Relaxed crystal structures

Rb2AgAsS4 (P-1), relaxed in r2SCAN:
{"group": "P-1", "cell": {"a": 6.791, "b": 7.035, "c": 11.097, "alpha": 95.43, "beta": 107.67, "gamma": 111.41}, "sites": [["Rb", "2i", 0.0598, 0.0247, 0.3111], ["Rb", "2i", 0.3486, 0.7292, 0.1007], ["Ag", "2i", 0.2957, 0.6026, 0.4134], ["As", "2i", 0.3629, 0.6416, 0.7334], ["S", "2i", 0.0564, 0.5605, 0.7823], ["S", "2i", 0.3383, 0.2247, 0.0919], ["S", "2i", 0.3388, 0.3562, 0.6201], ["S", "2i", 0.3782, 0.8726, 0.6145]]}

Ag2HgSiSeS3 (Cm), relaxed in r2SCAN:
{"group": "Cm", "cell": {"a": 8.042, "b": 7.894, "c": 7.048, "beta": 124.17}, "sites": [["Ag", "4b", 0, 0.2235, 0], ["Hg", "2a", 0.4658, 0, 0.4936], ["Si", "2a", 0.9671, 0, 0.4786], ["Se", "2a", 0.3106, 0, 0.7364], ["S", "2a", 0.8572, 0, 0.6923], ["S", "4b", 0.3718, 0.2835, 0.2588]]}

Ag2HgSiSeS3 (Pc), relaxed in r2SCAN:
{"group": "Pc", "cell": {"a": 6.735, "b": 6.852, "c": 10.41, "beta": 129.5}, "sites": [["Ag", "2a", 0, 0.1623, 0], ["Ag", "2a", 0.2478, 0.3202, 0.7864], ["Hg", "2a", 0.7247, 0.3014, 0.2507], ["Si", "2a", 0.5105, 0.1833, 0.5058], ["Se", "2a", 0.1853, 0.1887, 0.519], ["S", "2a", 0.3799, 0.3278, 0.2816], ["S", "2a", 0.6238, 0.1075, 1.0045], ["S", "2a", 0.8238, 0.3329, 0.7249]]}

Rb2AgAsS4 (Fddd), relaxed in r2SCAN:
{"group": "Fddd", "origin": 2, "cell": {"a": 6.336, "b": 12.961, "c": 23.939}, "sites": [["As", "8a", 0.125, 0.125, 0.125], ["Ag", "8b", 0.125, 0.125, 0.625], ["Rb", "16g", 0.125, 0.125, 0.4447], ["S", "32h", 0.3256, 0.2234, 0.0738]]}
